Relaxed crystal structures

ZrV3O9 (P21), relaxed in r2SCAN+U:
{"group": "P2_1", "cell": {"a": 5.249, "b": 12.412, "c": 5.553, "beta": 106.2}, "sites": [["Zr", "2a", 0.0341, 0.069, 0.9496], ["V", "2a", 0.4722, 0.9405, 0.602], ["V", "2a", 0.9114, 0.8616, 0.2049], ["V", "2a", 0.6753, 0.1614, 0.355], ["O", "2a", 0.2477, 0.993, 0.7289], ["O", "2a", 0.1986, 0.9416, 0.2583], ["O", "2a", 0.7644, 0.9263, 0.9179], ["O", "2a", 0.7378, 0.8892, 0.4042], ["O", "2a", 0.9567, 0.7264, 0.1862], ["O", "2a", 0.686, 0.0789, 0.6214], ["O", "2a", 0.4242, 0.1145, 0.1286], ["O", "2a", 0.9462, 0.141, 0.251], ["O", "2a", 0.6233, 0.294, 0.3933]]}

TiV3O9 (P21), relaxed in r2SCAN+U:
{"group": "P2_1", "cell": {"a": 5.153, "b": 12.758, "c": 5.14, "beta": 110.36}, "sites": [["Ti", "2a", 0.1028, 0.069, 0.9913], ["V", "2a", 0.4826, 0.9329, 0.62], ["V", "2a", 0.9251, 0.8415, 0.2293], ["V", "2a", 0.7363, 0.162, 0.428], ["O", "2a", 0.3362, 0.9971, 0.8193], ["O", "2a", 0.1713, 0.9594, 0.2606], ["O", "2a", 0.7806, 0.8596, 0.883], ["O", "2a", 0.6917, 0.8789, 0.3555], ["O", "2a", 0.9267, 0.6965, 0.2372], ["O", "2a", 0.7689, 0.0475, 0.6654], ["O", "2a", 0.3928, 0.1451, 0.2698], ["O", "2a", 0.8608, 0.1325, 0.1823], ["O", "2a", 0.7303, 0.3054, 0.457]]}
